Relaxed structures from a DFT study of an N dangling bond (backed by two Ga and one Al) near the interface of SiO2 on the polar faces of Al0.25Ga0.75N

They can include metastable forms and reference structures, such as a clean host or a free molecule. Learned potentials proposed many of the starting structures, and made any amorphous part.

A reaction's end (Al20Ga59H7N75O73Si33, charge +1), relaxed in r2SCAN:
267
Lattice="11.4786 0 0 -0.4415 11.4701 0 0.8757 -0.6175 24.9292" pbc="T T T"
N 2.308 8.844 0.431
N 8.502 7.162 0.483
N 4.618 11.071 0.575
N 9.416 4.144 0.664
N 6.251 4.891 0.741
N 3.298 5.714 0.725
N 0.167 6.446 0.697
N 5.426 7.927 0.683
N 1.865 0.439 0.8
N 1.041 3.392 0.828
N 10.765 9.565 0.822
N 7.791 10.317 0.826
N 10.389 1.133 0.888
N 7.237 1.899 0.855
N 4.139 2.693 0.938
Ga 10.297 7.709 1.232
Ga 4.104 9.297 1.218
Ga 6.799 0.081 1.35
Ga 3.759 0.857 1.331
Ga 11.161 4.704 1.342
Ga 8.041 5.4 1.259
Ga 1.925 7.031 1.274
Ga 7.228 8.501 1.306
Al 1.056 10.06 1.276
Ga 9.014 2.399 1.418
Ga 2.796 3.974 1.435
Al 5.027 6.171 1.382
Al 9.49 10.841 1.433
Al 0.597 1.671 1.465
Ga 5.918 3.168 1.496
N 8.045 5.447 3.238
N 10.282 7.727 3.204
N 4.114 9.23 3.212
N 1.111 9.996 3.181
N 6.781 0.089 3.291
N 3.725 0.856 3.278
N 0.631 1.646 3.31
N 8.986 2.403 3.343
N 11.178 4.691 3.278
N 5.015 6.219 3.276
N 1.979 7.02 3.251
N 7.168 8.485 3.25
N 9.453 10.802 3.296
N 5.917 3.206 3.404
N 2.813 3.999 3.359
Ga 1.953 0.331 3.891
Ga 10.331 1.123 3.945
Ga 9.401 4.213 3.933
Al 6.328 4.977 3.925
Al 3.27 5.753 3.913
Ga 0.17 6.487 3.88
Ga 8.523 7.224 3.897
Al 5.432 7.99 3.869
Al 2.389 8.767 3.882
Ga 10.789 9.505 3.865
Ga 7.668 10.274 3.919
Ga 4.581 11.021 3.922
Ga 7.215 1.874 3.972
Ga 4.13 2.66 3.954
Ga 1.037 3.441 3.955
N 1.944 0.346 5.823
N 6.333 4.977 5.816
N 3.239 5.762 5.809
N 0.193 6.455 5.846
N 8.532 7.25 5.845
N 5.421 8.032 5.776
N 2.41 8.746 5.803
N 10.784 9.518 5.806
N 10.328 1.116 5.866
N 7.2 1.842 5.9
N 4.122 2.653 5.884
N 1.001 3.448 5.878
N 9.45 4.218 5.872
N 7.632 10.314 5.869
N 4.606 11.014 5.88
Al 1.934 6.99 6.426
Al 6.773 0.091 6.489
Ga 3.707 0.845 6.488
Ga 0.624 1.628 6.486
Ga 8.988 2.402 6.466
Ga 5.906 3.192 6.497
Ga 2.788 3.966 6.464
Al 11.191 4.703 6.462
Ga 8.087 5.468 6.524
Ga 5.018 6.252 6.509
Ga 10.312 7.749 6.465
Ga 7.183 8.51 6.502
Al 4.148 9.26 6.456
Ga 1.064 10.036 6.465
Ga 9.44 10.783 6.457
N 11.191 4.674 8.342
N 1.937 6.968 8.323
N 6.768 0.111 8.381
N 3.68 0.891 8.437
N 0.659 1.582 8.422
N 8.986 2.389 8.38
N 5.873 3.232 8.446
N 2.818 3.925 8.394
N 10.287 7.777 8.408
N 4.185 9.237 8.367
N 1.076 10.1 8.425
N 9.449 10.772 8.388
N 8.043 5.448 8.473
N 5.068 6.252 8.5
N 7.142 8.486 8.463
Al 4.124 2.681 8.95
Ga 2.388 8.764 8.929
Ga 10.318 1.106 8.985
Ga 7.216 1.913 9.032
Ga 1.039 3.398 9.047
Ga 9.425 4.171 9.029
Ga 3.28 5.692 9.04
Ga 0.128 6.47 8.952
Ga 7.668 10.287 9.01
Ga 4.568 11.047 9.037
Al 1.966 0.374 9.061
Al 6.327 4.957 9.143
Ga 8.525 7.245 9.111
Ga 10.788 9.543 9.087
Al 5.429 8.014 9.157
N 4.093 2.733 10.784
N 10.309 1.123 10.886
N 9.44 4.108 10.938
N 0.161 6.494 10.874
N 2.369 8.692 10.863
N 7.702 10.295 10.924
N 2 0.395 11.009
N 7.262 1.919 10.979
N 1 3.315 10.99
N 3.209 5.728 11.024
N 8.545 7.247 11.049
N 4.538 11.027 11.024
N 6.32 4.939 11.106
N 5.35 8.084 11.148
N 10.837 9.583 11.083
Al 1.881 6.959 11.204
Ga 6.801 0.116 11.527
Ga 3.814 1.009 11.523
Ga 11.205 4.678 11.531
Ga 9.441 10.835 11.549
Al 0.559 1.545 11.573
Al 9.028 2.373 11.565
Ga 5.827 3.086 11.583
Ga 1.187 10.057 11.593
Ga 2.756 3.898 11.66
Ga 8.168 5.412 11.671
Ga 7.226 8.542 11.689
Al 3.951 9.341 11.668
Ga 4.978 6.224 11.812
Ga 10.338 7.745 11.752
O 5.078 1.964 13.029
O 2.664 9.749 13.121
O 11.721 0.96 13.19
H 2.809 3.791 13.178
O 6.95 -0.07 13.297
O 9.311 2.132 13.258
O 11.394 5.142 13.271
H 10.543 7.859 13.266
O 8.696 5.259 13.387
O 7.541 8.908 13.457
O 4.965 6.079 13.643
O 9.098 11.034 13.734
Si 10.3 1.082 13.965
Si 7.514 10.403 14.039
Si 10.087 5.238 14.198
Si 5.208 2.266 14.64
O 3.228 7.706 14.677
Si 2.993 9.296 14.701
O 6.379 3.415 14.762
O 4.4 10.042 14.901
Si 4.114 6.369 14.982
O 3.727 2.703 15.127
O 10.152 4.001 15.232
O 2.984 5.223 15.244
O 10.097 6.552 15.185
O 10.618 1.451 15.505
O 5.618 1.016 15.568
O 6.933 10.468 15.56
O 1.148 3.224 15.681
Si 2.684 3.733 15.804
O 1.89 9.614 15.848
Si 5.387 10.912 15.841
O 7.744 5.593 15.898
Si 11.061 2.947 16.015
Si 7.117 4.075 16.06
Si 8.942 6.671 16.291
O 5.013 6.58 16.359
O 8.637 8.272 16.526
O 8.129 3.008 16.738
O 10.904 9.703 16.659
O 5.916 4.262 17.14
Si 0.953 9.45 17.176
O 4.902 10.55 17.336
O 2.985 3.747 17.374
Si 9.455 9.409 17.356
O 10.618 3.053 17.585
O 8.563 10.739 17.648
Si 5.566 5.749 17.675
O 9.451 6.186 17.753
O 1.07 7.992 17.926
Si 9.059 2.965 18.076
O 1.398 10.601 18.27
O 6.894 6.27 18.506
Si 3.089 4.592 18.721
O 4.368 5.589 18.745
Si 5.343 -0.456 18.878
O 8.867 1.59 18.887
O 1.783 5.535 18.896
Si 8.41 5.776 18.926
O 9.881 8.935 18.855
Si 8.432 0.047 18.972
O 4.388 0.863 19.049
O 8.567 4.164 19.07
O 6.85 -0.019 19.195
Si 1.374 7.062 19.246
Si 1.664 -0.409 19.823
O 3.271 3.404 19.802
O 4.422 9.739 19.78
O 2.646 7.736 19.988
Si 3.595 1.852 20.069
O 2.126 1.111 20.235
Si 9.925 9.848 20.2
O 11.16 10.893 20.25
O 8.896 6.493 20.29
O 11.581 6.901 20.263
O 8.618 10.78 20.28
Si 3.273 9.044 20.692
O 2.087 10.139 20.823
Si 10.185 7.122 21.044
O 10.026 8.713 21.328
O 4.501 1.956 21.402
O 5.761 -0.267 22.116
O 3.681 8.61 22.212
H 1.661 1.134 22.411
Si 5.315 1.202 22.552
O 10.119 6.448 22.556
O 1.57 7.32 23.233
O 6.155 8.629 23.164
O 1.519 0.785 23.314
O 10.251 1.947 23.285
O 5.342 4.143 23.256
O 11.518 4.27 23.268
O 6.516 1.938 23.35
O 8.806 4.124 23.375
O 2.757 4.682 23.351
O 7.397 6.228 23.393
O 8.227 -0.577 23.542
O 4.688 6.589 23.536
Si 2.748 8.352 23.529
Ga 6.036 10.366 23.529
O 4.069 0.802 23.631
O 8.73 8.296 23.563
O 2.08 9.868 23.607
O 10.342 10.318 23.582
Ga 7.039 3.741 23.726
Ga 1.203 5.585 23.675
Si 8.965 6.707 23.667
Si 10.233 3.478 23.78
Si 6.157 7.224 23.837
Ga 11.151 0.565 23.896
Si 4.209 5.059 23.857
Si 2.805 -0.085 24.003
Si 8.864 9.819 23.984
H 1.964 2.839 24.736
H 11.583 9.021 24.729
H 8.057 1.262 24.759
H 5.097 2.129 24.855

A reaction's end (Al20Ga59H7N75O73Si33, charge +1), relaxed in r2SCAN:
267
Lattice="11.4786 0 0 -0.4415 11.4701 0 0.8757 -0.6175 24.9292" pbc="T T T"
N 2.289 8.835 0.427
N 8.49 7.167 0.49
N 4.621 11.056 0.571
N 9.4 4.15 0.656
N 6.226 4.883 0.712
N 3.259 5.702 0.669
N 0.14 6.44 0.676
N 5.414 7.922 0.667
N 1.021 3.382 0.843
N 10.747 9.555 0.841
N 7.779 10.314 0.83
N 1.871 0.406 0.857
N 10.368 1.122 0.918
N 7.221 1.897 0.855
N 4.127 2.686 0.938
Ga 8.021 5.394 1.25
Ga 4.093 9.299 1.214
Ga 6.788 0.077 1.349
Ga 3.74 0.835 1.31
Ga 11.142 4.684 1.343
Ga 1.899 7.045 1.263
Ga 10.27 7.717 1.259
Ga 7.212 8.511 1.312
Al 1.042 10.062 1.288
Ga 9.009 2.381 1.403
Ga 2.775 3.945 1.428
Al 5.014 6.167 1.367
Al 9.476 10.848 1.44
Al 0.584 1.64 1.467
Ga 5.905 3.159 1.493
N 8.026 5.442 3.229
N 1.965 7.007 3.231
N 10.27 7.715 3.215
N 4.101 9.22 3.208
N 1.096 9.978 3.195
N 6.771 0.083 3.294
N 3.721 0.849 3.277
N 0.621 1.638 3.321
N 8.971 2.402 3.34
N 2.801 3.994 3.346
N 11.164 4.688 3.275
N 4.995 6.21 3.256
N 7.153 8.478 3.252
N 9.439 10.79 3.307
N 5.904 3.202 3.399
Ga 1.947 0.323 3.886
Ga 10.318 1.119 3.939
Ga 4.119 2.647 3.948
Ga 9.384 4.204 3.929
Al 6.312 4.969 3.921
Al 3.255 5.742 3.908
Ga 0.158 6.476 3.885
Ga 8.505 7.215 3.899
Al 5.417 7.983 3.866
Al 2.378 8.757 3.881
Ga 10.777 9.501 3.873
Ga 7.656 10.27 3.923
Ga 4.57 11.017 3.921
Ga 7.206 1.869 3.969
Ga 1.024 3.429 3.952
N 1.936 0.336 5.824
N 6.321 4.971 5.812
N 3.229 5.754 5.803
N 0.185 6.447 5.847
N 8.52 7.241 5.845
N 5.411 8.021 5.773
N 2.402 8.733 5.802
N 10.773 9.509 5.813
N 10.316 1.11 5.866
N 7.188 1.836 5.9
N 4.111 2.647 5.88
N 0.992 3.442 5.876
N 9.44 4.212 5.869
N 7.62 10.305 5.873
N 4.596 11.004 5.881
Al 1.926 6.98 6.428
Al 6.763 0.084 6.49
Ga 3.698 0.838 6.486
Ga 0.614 1.619 6.481
Ga 8.978 2.395 6.465
Ga 5.895 3.184 6.496
Ga 2.779 3.956 6.463
Al 11.181 4.693 6.462
Ga 8.076 5.459 6.525
Ga 5.008 6.243 6.511
Ga 10.301 7.74 6.467
Ga 7.172 8.502 6.504
Al 4.139 9.25 6.456
Ga 1.056 10.027 6.463
Ga 9.429 10.777 6.457
N 11.184 4.665 8.342
N 1.931 6.957 8.324
N 6.761 0.103 8.383
N 3.674 0.883 8.437
N 0.651 1.574 8.42
N 8.978 2.382 8.38
N 5.866 3.224 8.447
N 2.812 3.916 8.395
N 10.278 7.766 8.409
N 4.179 9.227 8.368
N 1.069 10.089 8.424
N 9.44 10.764 8.389
N 8.036 5.439 8.473
N 5.061 6.242 8.502
N 7.134 8.476 8.465
Ga 2.382 8.754 8.928
Ga 10.31 1.099 8.984
Ga 7.209 1.904 9.035
Al 4.118 2.673 8.953
Ga 1.033 3.388 9.047
Ga 9.418 4.162 9.032
Ga 3.274 5.682 9.045
Ga 0.121 6.46 8.953
Ga 7.66 10.278 9.012
Ga 4.563 11.038 9.037
Al 1.958 0.365 9.054
Al 6.322 4.947 9.146
Ga 8.516 7.236 9.114
Ga 10.778 9.533 9.084
Al 5.423 8.004 9.162
N 4.089 2.724 10.79
N 10.305 1.114 10.886
N 9.437 4.099 10.942
N 0.156 6.485 10.874
N 2.364 8.682 10.863
N 7.697 10.286 10.928
N 1.994 0.383 11.003
N 7.26 1.91 10.982
N 0.998 3.305 10.991
N 3.206 5.718 11.031
N 4.536 11.017 11.025
N 6.321 4.929 11.108
N 8.54 7.238 11.053
N 10.828 9.573 11.081
Al 1.876 6.949 11.207
N 5.346 8.072 11.154
Ga 6.797 0.108 11.534
Ga 3.807 0.995 11.51
Ga 11.203 4.668 11.533
Al 0.555 1.535 11.57
Al 9.025 2.363 11.57
Ga 5.826 3.078 11.592
Ga 1.178 10.045 11.575
Ga 9.436 10.827 11.551
Ga 2.752 3.887 11.671
Ga 8.168 5.404 11.681
Ga 7.222 8.534 11.696
Al 3.947 9.329 11.674
Ga 4.979 6.21 11.819
Ga 10.332 7.735 11.754
O 5.093 1.98 13.044
O 2.704 9.723 13.124
O 11.724 0.948 13.187
H 2.803 3.784 13.191
O 6.95 -0.079 13.304
O 9.317 2.126 13.263
O 11.41 5.136 13.271
H 10.542 7.85 13.267
O 8.716 5.262 13.395
O 7.539 8.903 13.464
O 4.986 6.025 13.648
O 9.099 11.029 13.741
Si 10.308 1.075 13.97
Si 7.515 10.398 14.05
Si 10.108 5.231 14.204
Si 5.235 2.271 14.654
O 3.292 7.688 14.675
Si 3.027 9.272 14.703
O 6.412 3.412 14.785
O 4.412 10.043 14.938
Si 4.163 6.348 14.997
O 3.761 2.708 15.163
O 10.179 3.988 15.232
O 10.128 6.538 15.201
O 3.027 5.22 15.312
O 10.644 1.446 15.506
O 5.647 1.019 15.575
O 6.946 10.466 15.576
O 1.182 3.223 15.706
O 1.897 9.556 15.829
Si 2.717 3.725 15.854
O 7.787 5.567 15.928
Si 5.403 10.919 15.868
Si 11.092 2.94 16.021
Si 7.153 4.053 16.088
Si 8.978 6.652 16.314
O 5.084 6.573 16.359
O 8.651 8.247 16.542
O 10.925 9.656 16.666
O 8.162 2.982 16.764
O 5.955 4.25 17.17
Si 0.977 9.403 17.168
O 3.003 3.721 17.433
Si 9.479 9.378 17.37
O 4.914 10.59 17.367
O 10.655 3.051 17.591
Si 5.622 5.749 17.684
O 8.613 10.724 17.66
O 9.498 6.176 17.779
O 1.089 7.948 17.929
Si 9.102 2.947 18.095
O 1.445 10.547 18.245
O 6.945 6.26 18.531
O 4.413 5.611 18.745
Si 3.143 4.603 18.754
Si 5.391 -0.429 18.915
O 8.932 1.573 18.908
O 9.89 8.89 18.87
Si 8.489 0.032 18.988
O 1.847 5.549 18.963
Si 8.459 5.76 18.952
O 4.5 0.923 19.132
O 8.611 4.148 19.089
O 6.911 -0.031 19.201
Si 1.409 7.074 19.277
Si 1.684 -0.37 19.766
O 4.461 9.755 19.798
O 3.347 3.464 19.891
O 2.095 1.184 19.974
O 2.635 7.812 20.032
Si 3.573 1.863 20.083
Si 9.963 9.827 20.201
O 11.191 10.869 20.194
O 8.943 6.46 20.333
O 11.621 6.873 20.299
O 8.657 10.755 20.297
Si 3.285 9.125 20.718
O 2.149 10.272 20.82
Si 10.226 7.116 21.069
O 10.08 8.704 21.343
O 4.303 1.908 21.531
O 5.793 -0.258 22.064
O 3.661 8.689 22.252
H 2.781 4.166 22.428
Si 5.244 1.146 22.585
O 10.181 6.46 22.611
O 6.165 8.637 23.133
O 5.347 4.154 23.182
O 11.537 4.207 23.244
O 2.775 4.707 23.236
O 1.617 7.278 23.185
O 8.802 4.094 23.346
O 6.444 1.927 23.358
O 10.21 1.894 23.353
O 7.419 6.244 23.382
O 1.556 0.893 23.489
O 4.706 6.601 23.5
Si 2.705 8.4 23.543
Ga 6.026 10.375 23.509
O 8.213 -0.565 23.553
O 8.739 8.32 23.554
O 10.348 10.332 23.608
O 4.134 0.628 23.729
Ga 7.041 3.691 23.706
Ga 1.003 5.663 23.68
Si 8.974 6.741 23.683
O 1.968 9.858 23.66
Si 10.217 3.432 23.774
Si 6.181 7.245 23.821
Ga 11.288 0.573 23.871
Si 4.286 5.086 23.854
Si 2.712 -0.063 24.029
Si 8.87 9.851 23.989
H 8.063 1.242 24.759
H 1.899 2.704 24.75
H 11.558 9.039 24.751
H 5.098 2.103 24.855

A reaction's end (Al20Ga59H7N75O73Si33, charge +1), relaxed in r2SCAN under constraints:
267
Lattice="11.4786 0 0 -0.4415 11.4701 0 0.8757 -0.6175 24.9292" pbc="T T T"
N 2.299 8.84 0.414
N 8.49 7.17 0.478
N 9.422 4.142 0.647
N 4.604 11.068 0.626
N 1.137 3.342 0.727
N 6.25 4.881 0.73
N 3.284 5.699 0.721
N 0.146 6.45 0.664
N 5.407 7.912 0.679
N 1.882 0.421 0.835
N 10.76 9.563 0.814
N 7.76 10.312 0.82
N 10.371 1.126 0.91
N 7.24 1.889 0.861
N 4.184 2.677 1.007
Ga 11.205 4.652 1.243
Ga 4.089 9.293 1.231
Ga 8.049 5.397 1.25
Ga 1.908 7.048 1.26
Ga 10.277 7.72 1.25
Ga 7.209 8.504 1.308
Al 1.056 10.071 1.271
Ga 6.789 0.08 1.374
Ga 3.735 0.843 1.367
Ga 9.021 2.383 1.407
Al 5.034 6.161 1.389
Al 9.473 10.845 1.414
Al 0.593 1.645 1.455
Ga 5.95 3.16 1.525
Ga 2.825 3.936 1.465
N 11.204 4.666 3.203
N 8.051 5.439 3.227
N 1.979 7.009 3.23
N 10.283 7.713 3.204
N 7.164 8.475 3.25
N 4.112 9.217 3.22
N 1.109 9.981 3.181
N 6.782 0.083 3.31
N 3.727 0.847 3.312
N 0.632 1.637 3.309
N 8.986 2.398 3.34
N 5.018 6.207 3.275
N 9.448 10.784 3.287
N 5.932 3.202 3.427
N 2.823 3.991 3.373
Ga 1.949 0.321 3.894
Ga 10.331 1.111 3.929
Ga 1.041 3.424 3.948
Ga 9.422 4.203 3.904
Al 6.338 4.97 3.934
Al 3.272 5.746 3.915
Ga 0.173 6.459 3.855
Ga 8.522 7.214 3.895
Al 5.432 7.981 3.874
Al 2.385 8.757 3.882
Ga 10.789 9.499 3.862
Ga 7.671 10.265 3.923
Ga 4.582 11.011 3.935
Ga 7.228 1.867 3.985
Ga 4.143 2.648 3.968
N 1.946 0.335 5.828
N 9.464 4.212 5.85
N 6.341 4.972 5.821
N 3.244 5.755 5.808
N 0.198 6.44 5.825
N 8.536 7.241 5.84
N 5.425 8.022 5.778
N 2.412 8.734 5.801
N 10.787 9.507 5.802
N 10.331 1.105 5.857
N 7.207 1.834 5.91
N 4.129 2.646 5.895
N 1.005 3.439 5.87
N 7.635 10.303 5.872
N 4.61 11.002 5.89
Al 1.937 6.978 6.422
Al 6.779 0.081 6.494
Ga 3.71 0.836 6.49
Ga 0.626 1.618 6.481
Ga 8.999 2.396 6.46
Ga 5.914 3.185 6.502
Ga 2.792 3.957 6.464
Al 11.197 4.692 6.457
Ga 8.099 5.457 6.519
Ga 5.024 6.244 6.514
Ga 10.318 7.736 6.456
Ga 7.188 8.5 6.504
Al 4.151 9.248 6.459
Ga 1.066 10.025 6.465
Ga 9.444 10.774 6.455
N 11.198 4.666 8.337
N 1.941 6.957 8.318
N 6.775 0.102 8.384
N 3.686 0.882 8.438
N 0.664 1.574 8.419
N 8.995 2.383 8.375
N 5.881 3.224 8.449
N 2.824 3.916 8.394
N 10.295 7.766 8.4
N 4.19 9.226 8.368
N 1.081 10.089 8.424
N 9.455 10.763 8.385
N 8.053 5.438 8.467
N 5.074 6.241 8.502
N 7.149 8.475 8.463
Ga 2.393 8.752 8.928
Ga 10.324 1.098 8.983
Ga 7.225 1.904 9.03
Al 4.131 2.673 8.95
Ga 1.045 3.389 9.047
Ga 9.433 4.162 9.03
Ga 3.285 5.683 9.042
Ga 0.134 6.46 8.952
Ga 7.675 10.277 9.009
Ga 4.574 11.037 9.036
Al 1.971 0.365 9.057
Al 6.337 4.947 9.143
Ga 8.533 7.234 9.108
Ga 10.793 9.532 9.084
Al 5.436 8.004 9.159
N 4.101 2.724 10.786
N 10.317 1.114 10.884
N 9.449 4.1 10.938
N 0.169 6.485 10.873
N 2.376 8.681 10.862
N 7.711 10.285 10.922
N 2.007 0.385 11.005
N 7.272 1.91 10.977
N 1.008 3.307 10.989
N 3.217 5.719 11.025
N 8.554 7.237 11.046
N 4.546 11.018 11.021
N 6.332 4.929 11.103
N 5.359 8.075 11.147
N 10.843 9.573 11.08
Al 1.888 6.949 11.208
Ga 6.809 0.107 11.524
Ga 3.821 0.998 11.516
Ga 11.213 4.669 11.535
Al 0.567 1.536 11.569
Al 9.037 2.364 11.565
Ga 5.838 3.078 11.585
Ga 1.194 10.047 11.584
Ga 9.449 10.827 11.55
Ga 2.764 3.888 11.663
Ga 8.178 5.404 11.674
Ga 7.236 8.532 11.686
Al 3.959 9.331 11.669
Ga 4.99 6.213 11.81
Ga 10.345 7.736 11.752
O 5.103 1.968 13.034
O 2.699 9.735 13.117
O 11.732 0.952 13.187
H 2.814 3.782 13.181
O 6.954 -0.088 13.292
O 9.322 2.126 13.257
O 11.405 5.141 13.272
H 10.552 7.851 13.265
O 8.71 5.261 13.391
O 7.557 8.896 13.452
O 4.996 6.054 13.638
O 9.108 11.028 13.725
Si 10.313 1.076 13.964
Si 7.526 10.392 14.033
Si 10.1 5.235 14.203
Si 5.231 2.263 14.646
O 3.277 7.697 14.669
Si 3.011 9.281 14.699
O 6.401 3.411 14.781
O 4.399 10.047 14.939
Si 4.153 6.356 14.98
O 3.749 2.695 15.131
O 10.168 3.992 15.23
O 3.016 5.217 15.247
O 10.113 6.544 15.197
O 10.637 1.446 15.502
O 5.648 1.013 15.569
O 6.954 10.459 15.555
O 1.17 3.224 15.678
Si 2.707 3.729 15.807
O 1.865 9.568 15.81
O 7.774 5.571 15.921
Si 5.413 10.912 15.854
Si 11.084 2.942 16.014
Si 7.142 4.056 16.084
Si 8.962 6.658 16.308
O 5.061 6.566 16.351
O 8.63 8.252 16.537
O 10.884 9.692 16.658
O 8.153 2.986 16.758
Si 0.939 9.419 17.149
O 5.945 4.251 17.167
O 3.008 3.748 17.376
Si 9.444 9.393 17.368
O 4.97 10.564 17.362
O 10.647 3.05 17.584
Si 5.6 5.747 17.681
O 8.554 10.722 17.673
O 9.48 6.184 17.774
O 1.029 7.952 17.887
Si 9.094 2.951 18.09
O 1.421 10.549 18.233
O 6.926 6.259 18.528
Si 3.113 4.606 18.715
O 4.386 5.613 18.736
Si 5.379 -0.419 18.895
O 8.919 1.578 18.905
O 1.804 5.543 18.892
Si 8.443 5.764 18.945
O 9.865 8.904 18.865
Si 8.458 0.043 19.004
O 4.456 0.917 19.032
O 8.604 4.152 19.082
Si 1.382 7.069 19.221
O 6.881 0.002 19.258
Si 1.673 -0.391 19.767
O 3.304 3.443 19.814
O 4.452 9.781 19.802
O 2.647 7.793 19.918
O 2.119 1.145 20.02
Si 3.583 1.866 20.03
Si 9.947 9.838 20.196
O 11.17 10.884 20.183
O 8.934 6.464 20.326
O 11.618 6.887 20.283
O 8.638 10.763 20.307
Si 3.271 9.083 20.667
O 2.1 10.189 20.797
Si 10.221 7.125 21.052
O 10.068 8.711 21.335
O 4.437 1.951 21.401
O 3.659 8.562 22.165
O 5.408 -0.278 22.364
O 10.173 6.471 22.602
Si 5.127 1.27 22.668
O 1.566 7.372 23.207
O 6.086 8.643 23.189
O 10.162 1.915 23.335
O 5.3 4.094 23.258
O 11.539 4.231 23.26
O 2.71 4.723 23.334
O 1.444 0.832 23.44
O 6.457 1.917 23.361
H 2.439 3.791 23.415
O 8.799 4.139 23.366
O 7.381 6.234 23.377
O 4.676 6.563 23.511
O 8.684 8.301 23.54
Si 2.748 8.422 23.506
O 7.708 10.883 23.523
O 2.191 9.957 23.589
O 10.286 10.321 23.603
Ga 5.96 10.382 23.595
Ga 7.035 3.689 23.726
Ga 0.968 5.738 23.659
Si 8.948 6.722 23.668
O 3.848 1.184 23.771
Si 10.212 3.449 23.769
Si 6.145 7.231 23.835
Ga 11.203 0.566 23.862
Si 4.255 5.061 23.903
Si 2.7 0.042 24.009
Si 8.81 9.832 23.973
H 2.28 2.407 24.701
H 11.564 9.028 24.722
H 8.065 1.242 24.765
H 5.132 2.095 24.925
